Relaxed point defects in FAgSrSe (P4/nmm)

Each is one defect in a periodic cell, named by the atoms that it adds and removes. Nearby atoms may have rearranged, and its site needn't be the most stable one. Unless it was free, the lattice is the bulk crystal's, which may come from another functional.

O in place of one F atom (Ag16F15OSe16Sr16, charge -1), relaxed in r2SCAN+rVV10:
64
Lattice="-8.2767 -8.2767 0 8.2767 -8.2767 0 0 -8.2767 9.236" pbc="T T T"
F 0.975 -13.394 -0.001
F -5.178 -11.387 0.025
F -1.039 -11.381 0.002
F 3.1 -11.373 0.026
F -3.048 -9.37 0
F 1.034 -9.311 -0.001
F 5.17 -9.311 0
O -5.175 -7.244 0.001
F 3.1 -7.243 0.002
F 1.034 -5.175 -0.001
F 5.169 -5.175 0
F -3.049 -5.117 0.001
F -1.039 -3.105 0.002
Sr 1.123 -15.52 1.286
Sr -3.2 -7.244 1.285
Sr -3.105 -11.387 1.378
Sr 1.027 -11.375 1.378
Sr 5.173 -11.376 1.378
Sr 1.015 -7.243 1.366
Sr 5.184 -7.243 1.366
Sr 1.026 -3.11 1.378
Se -1.034 -17.591 2.778
Se -5.177 -13.471 2.782
Se -1.031 -13.448 2.779
Se 3.098 -13.415 2.813
Se -5.177 -9.348 2.813
Se -1.044 -9.311 2.779
Se 3.103 -9.295 2.784
Se -1.043 -5.175 2.779
Ag 1.025 -17.593 4.62
Ag -1.02 -15.52 4.605
Ag 3.101 -15.52 4.598
Ag -3.103 -13.447 4.603
Ag 1.024 -13.445 4.621
Ag 5.172 -13.447 4.617
Ag -5.175 -11.394 4.641
Ag -1.037 -11.379 4.626
Ag 3.102 -11.37 4.642
Ag 7.24 -11.383 4.625
Ag -3.106 -9.315 4.617
Ag 1.026 -9.316 4.607
Ag 5.175 -9.317 4.606
Ag -1.048 -7.243 4.612
Ag 1.027 -5.172 4.608
Ag -5.173 -15.521 4.658
Se -3.066 -15.517 6.423
Se 1 -7.244 6.427
Se 1.03 -19.664 6.458
Se 1.049 -15.519 6.457
Se 5.153 -15.52 6.455
Se -3.107 -11.388 6.457
Se 1.032 -11.376 6.458
Se 5.17 -11.374 6.458
Sr -1.042 -21.724 7.86
Sr -1.031 -17.594 7.859
Sr 3.102 -17.605 7.872
Sr -1.031 -13.447 7.859
Sr 3.102 -13.435 7.871
Sr -1.042 -9.317 7.86
Sr -5.174 -17.497 7.951
Sr -5.175 -13.542 7.953
F -1.031 -15.52 9.213
F 7.232 -15.52 9.215
F 0.975 -9.371 9.234
